Relaxed structures from a DFT study of the reaction O-SiMe3* + NH3 → O-H* + SiMe3(NH2) (inhibitor's displacement; following O-H* + SiMe3(NMe2) → O-SiMe3* + HNMe2; the grafted Si is bonded to one O of the surface) on α-cristobalite SiO2(101) with 4.9 single silanols per nm²

They can include metastable forms and reference structures, such as a clean host or a free molecule. Learned potentials proposed many of the starting structures, and made any amorphous part.

A slab (C3H27NO64Si33), relaxed in r2SCAN+rVV10 with the first 40 atoms held:
128
Lattice="12.8567 0 0 -2.0524 12.6918 0 0 0 25" pbc="T T F"
H 7.08 2.814 6
H 3.353 5.987 6
H -0.375 9.16 6
H 8.755 12.333 6
H 1.73 0.184 6.474
H 10.859 3.357 6.474
H 7.132 6.53 6.474
H 3.405 9.703 6.474
O 5.86 1.102 7.332
O 2.133 4.275 7.332
O 11.262 7.448 7.332
O 7.535 10.621 7.332
Si 6.589 2.542 7.355
Si 2.862 5.715 7.355
Si -0.866 8.888 7.355
Si 8.264 12.061 7.355
Si 2.254 0.294 7.843
O 9.266 0.518 7.774
Si 11.383 3.467 7.843
O 5.539 3.691 7.774
Si 7.656 6.64 7.843
O 1.812 6.864 7.774
Si 3.929 9.813 7.843
O 10.942 10.037 7.774
O 0 2.816 7.898
O 9.129 5.989 7.898
O 5.402 9.162 7.898
O 1.675 12.335 7.898
Si 5.232 0.017 8.345
O 2.383 1.84 8.29
Si 1.505 3.19 8.345
O 11.512 5.013 8.29
Si 10.634 6.363 8.345
O 7.785 8.186 8.29
Si 6.907 9.536 8.345
O 4.058 11.358 8.29
O 7.806 2.577 8.414
O 4.078 5.75 8.414
O 0.351 8.923 8.414
O 9.48 12.096 8.414
Si 9.101 1.72 8.847
O 10.41 2.668 8.866
Si 5.382 4.894 8.851
O 6.681 5.851 8.863
Si 1.65 8.065 8.857
O 2.953 9.019 8.864
Si 10.775 11.239 8.853
O -0.774 12.189 8.866
O 5.264 0.627 9.841
O 1.533 3.795 9.842
O 10.674 7.01 9.818
O 6.94 10.179 9.822
O 8.852 1.158 10.337
O 5.221 4.326 10.355
O 1.461 7.494 10.359
O 10.535 10.684 10.35
O 9.285 5.271 11.205
O 5.486 8.494 11.21
Si 4.632 0.374 11.301
O 0.134 2.121 11.317
Si 0.905 3.547 11.306
Si 10.025 6.713 11.258
Si 6.277 9.908 11.261
O 1.765 11.667 11.281
O -0.119 4.746 11.646
O 8.966 7.88 11.608
O 5.259 11.104 11.62
O 3.632 1.596 11.65
Si 9.4 1.314 11.848
O 10.867 0.656 11.944
Si 5.723 4.541 11.881
Si 1.94 7.683 11.896
Si 11.044 10.824 11.879
O -0.337 10.189 12.005
O 7.196 3.929 12.125
O 3.422 7.082 12.119
O 9.565 2.867 12.282
O 5.821 6.105 12.27
O 2.035 9.243 12.308
O 5.79 0.373 12.43
Si 12.373 1.053 12.375
O 2.085 3.579 12.418
Si 8.753 4.263 12.364
O 11.181 6.738 12.382
Si 4.965 7.471 12.357
O 7.441 9.892 12.383
Si 1.18 10.614 12.366
O -1.695 12.368 12.354
Si 8.747 9.012 12.746
O 8.378 0.548 12.832
Si 3.425 2.743 12.77
O 4.678 3.762 12.831
Si -0.364 5.877 12.791
O 10.029 9.995 12.831
Si 5.073 12.216 12.787
O 0.917 6.872 12.853
O 8.994 4.971 13.815
O 5.159 8.182 13.816
O 1.293 11.302 13.816
O 12.459 1.661 13.882
H 12.064 2.529 14.018
H 9.911 4.973 14.132
O 3.189 2.086 14.239
O -0.729 5.188 14.201
H 6.065 8.185 14.157
O 8.402 8.291 14.167
H 4.861 10.539 14.231
O 4.917 11.501 14.231
H 8.708 7.383 14.275
H 3.583 1.223 14.399
H -0.013 4.713 14.76
H 1.049 8.443 15.097
H 1.459 3.084 15.173
H -1.378 10.32 15.156
H 2.673 9.049 15.423
Si 1.02 10.9 15.409
H -1.167 12.047 15.444
N 1.07 3.896 15.648
C 1.619 9.161 15.693
C -0.805 11.055 15.728
H 1.855 4.496 15.876
H 3.015 12.21 16.042
H 3.588 0.425 16.426
C 1.993 12.124 16.42
H 0.684 3.571 16.527
H 1.51 8.882 16.744
H -1.036 10.902 16.785
H 2.051 11.8 17.462

A slab (C3H27NO64Si33), relaxed in r2SCAN+rVV10 with the first 40 atoms held:
128
Lattice="12.8567 0 0 -2.0524 12.6918 0 0 0 25" pbc="T T F"
H 7.08 2.814 6
H 3.353 5.987 6
H -0.375 9.16 6
H 8.755 12.333 6
H 1.73 0.184 6.474
H 10.859 3.357 6.474
H 7.132 6.53 6.474
H 3.405 9.703 6.474
O 5.86 1.102 7.332
O 2.133 4.275 7.332
O 11.262 7.448 7.332
O 7.535 10.621 7.332
Si 6.589 2.542 7.355
Si 2.862 5.715 7.355
Si -0.866 8.888 7.355
Si 8.264 12.061 7.355
Si 2.254 0.294 7.843
O 9.266 0.518 7.774
Si 11.383 3.467 7.843
O 5.539 3.691 7.774
Si 7.656 6.64 7.843
O 1.812 6.864 7.774
Si 3.929 9.813 7.843
O 10.942 10.037 7.774
O 0 2.816 7.898
O 9.129 5.989 7.898
O 5.402 9.162 7.898
O 1.675 12.335 7.898
Si 5.232 0.017 8.345
O 2.383 1.84 8.29
Si 1.505 3.19 8.345
O 11.512 5.013 8.29
Si 10.634 6.363 8.345
O 7.785 8.186 8.29
Si 6.907 9.536 8.345
O 4.058 11.358 8.29
O 7.806 2.577 8.414
O 4.078 5.75 8.414
O 0.351 8.923 8.414
O 9.48 12.096 8.414
Si 9.101 1.719 8.848
Si 5.38 4.895 8.848
O 10.408 2.669 8.865
O 6.681 5.851 8.863
Si 1.648 8.063 8.855
O 2.952 9.018 8.865
Si 10.776 11.242 8.859
O -0.769 12.185 8.864
O 5.268 0.614 9.845
O 1.567 3.793 9.841
O 10.674 7.005 9.822
O 6.931 10.178 9.824
O 8.846 1.153 10.334
O 5.206 4.332 10.35
O 1.449 7.477 10.35
O 10.537 10.727 10.373
O 0.127 2.08 11.219
O 9.231 5.303 11.202
O 5.445 8.517 11.21
Si 4.624 0.382 11.303
Si 0.895 3.502 11.277
Si 10.012 6.721 11.259
Si 6.257 9.92 11.26
O 1.751 11.677 11.309
O 3.638 1.621 11.621
O -0.136 4.709 11.582
O 8.985 7.914 11.61
O 5.25 11.127 11.618
Si 9.385 1.335 11.847
Si 5.69 4.56 11.877
Si 1.91 7.664 11.891
Si 11.019 10.88 11.913
O 10.85 0.682 11.959
O 7.154 3.937 12.134
O 3.396 7.081 12.128
O -0.366 10.238 12.055
O 9.529 2.895 12.249
O 5.803 6.127 12.256
O 1.987 9.224 12.293
O 5.772 0.387 12.445
Si 12.35 1.121 12.379
O 2.029 3.518 12.44
Si 8.711 4.28 12.354
O 11.172 6.705 12.388
Si 4.937 7.485 12.356
O 7.414 9.89 12.388
Si 1.168 10.615 12.385
O -1.73 12.415 12.424
Si -0.374 5.818 12.737
O 8.359 0.576 12.835
Si 3.409 2.743 12.764
O 4.627 3.801 12.822
O 0.885 6.835 12.837
Si 8.735 9.034 12.752
O 9.996 10.041 12.85
Si 5.064 12.235 12.79
O 12.364 1.971 13.744
O 8.949 4.985 13.809
O 5.136 8.195 13.815
O 1.338 11.255 13.852
H -0.555 4.076 14.093
H 9.858 4.943 14.141
O -0.695 5.038 14.132
O 3.258 2.026 14.224
H 6.042 8.193 14.155
O 8.401 8.297 14.167
H 4.858 10.555 14.232
O 4.912 11.518 14.234
H 8.679 7.376 14.25
H 3.848 1.277 14.367
H -0.015 1.738 14.614
H 1.393 8.331 15.098
H -1.164 9.824 15.222
H -1.228 11.572 15.33
H 2.952 9.097 15.398
Si 1.115 10.77 15.426
H 1.786 1.846 15.609
C 1.897 9.103 15.684
C -0.723 10.687 15.727
N 0.851 1.685 15.978
H 2.982 12.191 16.16
H 3.499 0.338 16.437
H 0.861 0.825 16.512
C 1.945 12.059 16.482
H 0.631 2.441 16.615
H 1.836 8.809 16.735
H -0.961 10.6 16.791
H 1.961 11.755 17.531

A slab (C3H27NO64Si33), relaxed in r2SCAN+rVV10 with the first 40 atoms held:
128
Lattice="12.8567 0 0 -2.0524 12.6918 0 0 0 25" pbc="T T F"
H 7.08 2.814 6
H 3.353 5.987 6
H -0.375 9.16 6
H 8.755 12.333 6
H 1.73 0.184 6.474
H 10.859 3.357 6.474
H 7.132 6.53 6.474
H 3.405 9.703 6.474
O 5.86 1.102 7.332
O 2.133 4.275 7.332
O 11.262 7.448 7.332
O 7.535 10.621 7.332
Si 6.589 2.542 7.355
Si 2.862 5.715 7.355
Si -0.866 8.888 7.355
Si 8.264 12.061 7.355
Si 2.254 0.294 7.843
O 9.266 0.518 7.774
Si 11.383 3.467 7.843
O 5.539 3.691 7.774
Si 7.656 6.64 7.843
O 1.812 6.864 7.774
Si 3.929 9.813 7.843
O 10.942 10.037 7.774
O 0 2.816 7.898
O 9.129 5.989 7.898
O 5.402 9.162 7.898
O 1.675 12.335 7.898
Si 5.232 0.017 8.345
O 2.383 1.84 8.29
Si 1.505 3.19 8.345
O 11.512 5.013 8.29
Si 10.634 6.363 8.345
O 7.785 8.186 8.29
Si 6.907 9.536 8.345
O 4.058 11.358 8.29
O 7.806 2.577 8.414
O 4.078 5.75 8.414
O 0.351 8.923 8.414
O 9.48 12.096 8.414
Si 10.776 11.238 8.845
Si 9.108 1.718 8.852
O 10.407 2.678 8.863
Si 5.376 4.891 8.853
O 6.68 5.845 8.865
Si 1.651 8.066 8.853
O 2.953 9.022 8.865
O -0.773 12.189 8.866
O 5.269 0.621 9.844
O 1.543 3.838 9.82
O 10.624 7.001 9.833
O 6.929 10.196 9.81
O 8.954 1.129 10.349
O 5.171 4.311 10.346
O 10.538 10.658 10.33
O 1.468 7.499 10.356
O 0.147 2.135 11.234
Si 4.647 0.377 11.31
Si 0.9 3.567 11.267
O 9.257 5.337 11.322
Si 10.023 6.761 11.313
O 5.563 8.493 11.255
Si 6.308 9.931 11.268
O 1.8 11.66 11.321
O 3.634 1.589 11.647
O -0.138 4.746 11.628
O 5.253 11.108 11.619
O 9.006 7.945 11.722
Si 11.094 10.841 11.834
Si 9.461 1.345 11.873
Si 5.703 4.497 11.866
Si 1.981 7.673 11.882
O 7.167 3.847 12.035
O -0.304 10.165 11.952
O 10.934 0.726 12.122
O 3.467 7.08 12.073
O 9.568 2.906 12.247
O -1.585 12.4 12.226
O 5.839 6.059 12.251
O 2.069 9.226 12.326
O 7.498 10.006 12.348
O 5.812 0.386 12.437
Si 12.486 1.083 12.358
O 2.072 3.593 12.381
Si 8.688 4.256 12.391
O 11.235 6.785 12.385
Si 5.011 7.439 12.361
Si 1.198 10.588 12.372
O 8.42 0.559 12.829
Si 3.391 2.74 12.758
O 4.665 3.728 12.845
Si -0.334 5.888 12.763
O 0.967 6.849 12.837
Si 8.782 9.123 12.813
O 10.072 10.113 12.848
Si 5.11 12.243 12.767
O -0.139 1.733 13.838
O 5.179 8.102 13.841
O 1.264 11.234 13.85
O 8.737 4.837 13.898
H 0.783 1.765 14.133
O 3.019 2.05 14.191
O -0.659 5.205 14.2
H 9.57 5.171 14.243
H 6.077 8.077 14.201
O 5.032 11.542 14.236
H -0.383 4.293 14.332
O 8.464 8.518 14.271
H 4.621 10.67 14.266
H 3.472 1.228 14.404
H 0.165 8.414 14.713
H -1.195 9.532 14.837
H 8.232 9.263 14.907
H 6.907 11.109 15.228
C -0.246 9.244 15.294
Si 0.955 10.659 15.388
H 8.487 11.46 15.391
H 3.024 9.309 15.521
N 7.78 10.774 15.631
H -0.659 12.476 15.838
C 2.573 10.104 16.123
H 3.281 10.933 16.194
H -0.461 8.863 16.296
C 0.232 12.088 16.338
H 2.99 0.221 16.462
H 7.676 10.803 16.639
H 2.426 9.704 17.129
H -0.065 11.769 17.34

A slab (C3H27NO64Si33), relaxed in r2SCAN+rVV10 with the first 40 atoms held:
128
Lattice="12.8567 0 0 -2.0524 12.6918 0 0 0 25" pbc="T T F"
H 7.08 2.814 6
H 3.353 5.987 6
H -0.375 9.16 6
H 8.755 12.333 6
H 1.73 0.184 6.474
H 10.859 3.357 6.474
H 7.132 6.53 6.474
H 3.405 9.703 6.474
O 5.86 1.102 7.332
O 2.133 4.275 7.332
O 11.262 7.448 7.332
O 7.535 10.621 7.332
Si 6.589 2.542 7.355
Si 2.862 5.715 7.355
Si -0.866 8.888 7.355
Si 8.264 12.061 7.355
Si 2.254 0.294 7.843
O 9.266 0.518 7.774
Si 11.383 3.467 7.843
O 5.539 3.691 7.774
Si 7.656 6.64 7.843
O 1.812 6.864 7.774
Si 3.929 9.813 7.843
O 10.942 10.037 7.774
O 0 2.816 7.898
O 9.129 5.989 7.898
O 5.402 9.162 7.898
O 1.675 12.335 7.898
Si 5.232 0.017 8.345
O 2.383 1.84 8.29
Si 1.505 3.19 8.345
O 11.512 5.013 8.29
Si 10.634 6.363 8.345
O 7.785 8.186 8.29
Si 6.907 9.536 8.345
O 4.058 11.358 8.29
O 7.806 2.577 8.414
O 4.078 5.75 8.414
O 0.351 8.923 8.414
O 9.48 12.096 8.414
Si 10.775 11.238 8.847
Si 9.109 1.72 8.853
O 10.407 2.679 8.864
Si 5.379 4.893 8.855
O 6.68 5.849 8.862
Si 1.649 8.065 8.852
O 2.953 9.02 8.865
O -0.774 12.187 8.867
O 5.229 0.624 9.843
O 1.528 3.84 9.817
O 10.669 7.012 9.82
O 6.93 10.182 9.823
O 1.454 7.486 10.347
O 10.524 10.656 10.331
O 8.955 1.145 10.356
O 5.207 4.329 10.361
O 0.142 2.132 11.246
O 9.217 5.342 11.223
O 5.484 8.523 11.244
Si 4.608 0.426 11.322
Si 0.882 3.574 11.265
Si 10.002 6.757 11.259
Si 6.276 9.936 11.271
O 1.765 11.705 11.376
O -0.173 4.753 11.604
O 8.978 7.955 11.601
O 5.263 11.142 11.625
O 3.617 1.655 11.656
Si 11.065 10.828 11.843
Si 9.451 1.368 11.884
Si 5.689 4.546 11.893
Si 1.94 7.679 11.879
O -0.329 10.165 11.966
O 10.921 0.761 12.148
O 7.161 3.93 12.146
O 3.418 7.073 12.101
O 9.554 2.937 12.25
O -1.633 12.382 12.248
O 5.813 6.115 12.266
O 2.045 9.235 12.291
O 5.815 0.454 12.404
Si 12.482 1.091 12.384
O 2.045 3.636 12.379
Si 8.711 4.306 12.367
O 11.162 6.767 12.388
Si 4.953 7.477 12.368
O 7.443 9.946 12.39
Si 1.172 10.597 12.396
Si -0.382 5.889 12.74
O 8.396 0.601 12.837
Si 3.362 2.787 12.8
O 0.905 6.866 12.825
Si 8.755 9.075 12.75
O 10.037 10.06 12.835
Si 5.085 12.283 12.761
O 4.649 3.778 12.86
O 8.945 4.99 13.832
O 5.113 8.168 13.837
O -0.111 1.744 13.852
O 1.234 11.178 13.89
H 0.808 1.731 14.162
O 3.016 2.145 14.232
H 9.856 4.957 14.156
O -0.741 5.191 14.169
H 6.014 8.21 14.186
O 8.418 8.355 14.171
O 4.907 11.614 14.232
H 8.755 7.462 14.303
H 4.697 10.674 14.268
H -0.307 4.356 14.375
H 3.798 1.766 14.752
H 0.244 8.338 14.84
H -1.183 9.381 14.773
H 5.92 1.981 15.091
H 5.575 0.396 15.177
C -0.263 9.175 15.326
Si 0.837 10.674 15.425
N 5.246 1.316 15.457
H -0.982 12.306 15.729
H 2.944 9.433 15.752
H 2.609 0.303 16.248
H -0.547 8.849 16.33
C 2.428 10.233 16.29
C -0.046 12.085 16.251
H 3.113 11.081 16.362
H 5.307 1.366 16.467
H 2.238 9.874 17.304
H -0.295 11.842 17.287

A slab (C3H24O64Si33), relaxed in r2SCAN+rVV10 with the first 40 atoms held:
124
Lattice="12.8567 0 0 -2.0524 12.6918 0 0 0 25" pbc="T T F"
H 7.08 2.814 6
H 3.353 5.987 6
H -0.375 9.16 6
H 8.755 12.333 6
H 1.73 0.184 6.474
H 10.859 3.357 6.474
H 7.132 6.53 6.474
H 3.405 9.703 6.474
O 5.86 1.102 7.332
O 2.133 4.275 7.332
O 11.262 7.448 7.332
O 7.535 10.621 7.332
Si 6.589 2.542 7.355
Si 2.862 5.715 7.355
Si -0.866 8.888 7.355
Si 8.264 12.061 7.355
Si 2.254 0.294 7.843
O 9.266 0.518 7.774
Si 11.383 3.467 7.843
O 5.539 3.691 7.774
Si 7.656 6.64 7.843
O 1.812 6.864 7.774
Si 3.929 9.813 7.843
O 10.942 10.037 7.774
O 0 2.816 7.898
O 9.129 5.989 7.898
O 5.402 9.162 7.898
O 1.675 12.335 7.898
Si 5.232 0.017 8.345
O 2.383 1.84 8.29
Si 1.505 3.19 8.345
O 11.512 5.013 8.29
Si 10.634 6.363 8.345
O 7.785 8.186 8.29
Si 6.907 9.536 8.345
O 4.058 11.358 8.29
O 7.806 2.577 8.414
O 4.078 5.75 8.414
O 0.351 8.923 8.414
O 9.48 12.096 8.414
Si 10.774 11.238 8.848
Si 9.108 1.72 8.853
O 10.409 2.677 8.863
Si 5.379 4.893 8.854
O 6.68 5.848 8.863
Si 1.649 8.066 8.853
O 2.953 9.019 8.865
O -0.773 12.187 8.867
O 5.254 0.615 9.845
O 1.531 3.829 9.825
O 10.672 7.013 9.818
O 6.924 10.177 9.825
O 10.52 10.665 10.335
O 8.941 1.153 10.355
O 5.196 4.331 10.359
O 1.449 7.498 10.354
O 0.138 2.116 11.243
O 9.215 5.335 11.206
O 5.475 8.521 11.25
Si 4.621 0.386 11.31
Si 0.878 3.556 11.269
Si 9.998 6.751 11.253
Si 6.267 9.935 11.275
O 1.758 11.676 11.334
O 3.619 1.615 11.628
O -0.17 4.735 11.617
O 8.973 7.947 11.594
O 5.262 11.147 11.626
Si 9.427 1.373 11.886
Si 5.682 4.543 11.892
Si 1.927 7.679 11.89
Si 11.048 10.826 11.853
O -0.344 10.169 11.975
O 10.897 0.756 12.135
O 7.155 3.934 12.131
O 3.406 7.078 12.106
O 9.546 2.941 12.258
O 5.791 6.108 12.277
O 2.02 9.232 12.327
O -1.656 12.379 12.275
O 5.78 0.402 12.436
Si 12.452 1.087 12.381
O 2.046 3.603 12.388
Si 8.703 4.31 12.36
O 11.158 6.756 12.382
Si 4.942 7.478 12.376
O 7.438 9.935 12.39
Si 1.159 10.601 12.387
Si -0.391 5.877 12.746
O 8.368 0.615 12.833
Si 3.373 2.753 12.753
O 4.637 3.756 12.844
O 0.895 6.854 12.828
Si 8.744 9.059 12.751
O 10.024 10.048 12.838
Si 5.081 12.267 12.791
O -0.164 1.766 13.845
O 8.928 5.023 13.812
O 5.097 8.167 13.845
O 1.223 11.246 13.862
H 0.749 1.75 14.165
O 3.014 2.057 14.183
H 9.831 4.975 14.159
O -0.753 5.18 14.174
H 5.995 8.218 14.199
O 8.415 8.325 14.165
O 4.975 11.579 14.249
H 8.699 7.408 14.262
H 4.699 10.659 14.294
H 3.479 1.242 14.398
H -0.376 4.312 14.352
H 0.29 8.38 14.795
H -1.152 9.403 14.78
C -0.215 9.203 15.306
Si 0.874 10.706 15.406
H 2.989 9.474 15.713
H -0.915 12.379 15.71
C 2.488 10.296 16.232
H 3.164 11.154 16.242
H -0.469 8.856 16.311
C -0.013 12.1 16.261
H 2.657 0.302 16.377
H 2.329 9.981 17.266
H -0.325 11.794 17.262

A slab (H16O64Si32), relaxed in r2SCAN+rVV10 with the first 40 atoms held:
112
Lattice="12.8567 0 0 -2.0524 12.6918 0 0 0 25" pbc="T T F"
H 7.08 2.814 6
H 3.353 5.987 6
H -0.375 9.16 6
H 8.755 12.333 6
H 1.73 0.184 6.474
H 10.859 3.357 6.474
H 7.132 6.53 6.474
H 3.405 9.703 6.474
O 5.86 1.102 7.332
O 2.133 4.275 7.332
O 11.262 7.448 7.332
O 7.535 10.621 7.332
Si 6.589 2.542 7.355
Si 2.862 5.715 7.355
Si -0.866 8.888 7.355
Si 8.264 12.061 7.355
Si 2.254 0.294 7.843
O 9.266 0.518 7.774
Si 11.383 3.467 7.843
O 5.539 3.691 7.774
Si 7.656 6.64 7.843
O 1.812 6.864 7.774
Si 3.929 9.813 7.843
O 10.942 10.037 7.774
O 0 2.816 7.898
O 9.129 5.989 7.898
O 5.402 9.162 7.898
O 1.675 12.335 7.898
Si 5.232 0.017 8.345
O 2.383 1.84 8.29
Si 1.505 3.19 8.345
O 11.512 5.013 8.29
Si 10.634 6.363 8.345
O 7.785 8.186 8.29
Si 6.907 9.536 8.345
O 4.058 11.358 8.29
O 7.806 2.577 8.414
O 4.078 5.75 8.414
O 0.351 8.923 8.414
O 9.48 12.096 8.414
Si 9.105 1.719 8.854
O 10.407 2.675 8.863
Si 5.378 4.892 8.853
O 6.679 5.849 8.864
Si 1.651 8.065 8.853
O 2.953 9.021 8.864
Si 10.78 11.238 8.853
O -0.775 12.194 8.863
O 5.246 0.659 9.824
O 1.52 3.833 9.823
O 10.649 7.006 9.823
O 6.922 10.18 9.823
O 8.916 1.145 10.353
O 5.189 4.32 10.353
O 1.462 7.492 10.352
O 10.592 10.665 10.353
O 0.042 2.194 11.247
O 9.171 5.367 11.247
O 5.443 8.541 11.245
O 1.716 11.715 11.249
Si 4.564 0.434 11.263
Si 0.837 3.606 11.262
Si 9.966 6.779 11.262
Si 6.239 9.952 11.261
O 3.557 1.654 11.587
O -0.171 4.826 11.585
O 8.958 7.998 11.587
O 5.231 11.172 11.585
Si 9.376 1.37 11.891
Si 5.649 4.545 11.891
Si 1.922 7.717 11.89
Si 11.051 10.89 11.891
O 10.845 0.765 12.159
O 7.118 3.939 12.161
O 5.766 6.115 12.249
O 3.391 7.111 12.158
O 2.038 9.287 12.248
O -0.337 10.283 12.16
O -1.689 12.459 12.249
O 9.492 2.939 12.25
O 5.722 0.454 12.394
Si 12.393 1.146 12.384
O 1.994 3.628 12.393
Si 8.666 4.319 12.385
O 11.124 6.8 12.393
Si 4.939 7.493 12.383
O 7.396 9.972 12.393
Si 1.211 10.665 12.385
Si 3.32 2.769 12.741
Si -0.407 5.94 12.74
Si 8.721 9.113 12.741
Si 4.995 12.285 12.741
O 8.315 0.592 12.834
O 4.587 3.769 12.834
O 0.861 6.939 12.833
O 9.989 10.112 12.834
O -0.221 1.819 13.847
O 8.908 4.993 13.848
O 5.18 8.169 13.846
O 1.453 11.335 13.85
H 0.686 1.774 14.179
O 2.966 2.044 14.156
H 9.816 4.95 14.179
O -0.76 5.213 14.154
H 6.088 8.125 14.178
O 8.368 8.386 14.155
H 2.361 11.293 14.181
O 4.643 11.555 14.154
H -0.345 4.364 14.342
H 8.781 7.536 14.342
H 5.053 10.703 14.337
H 3.388 1.202 14.352
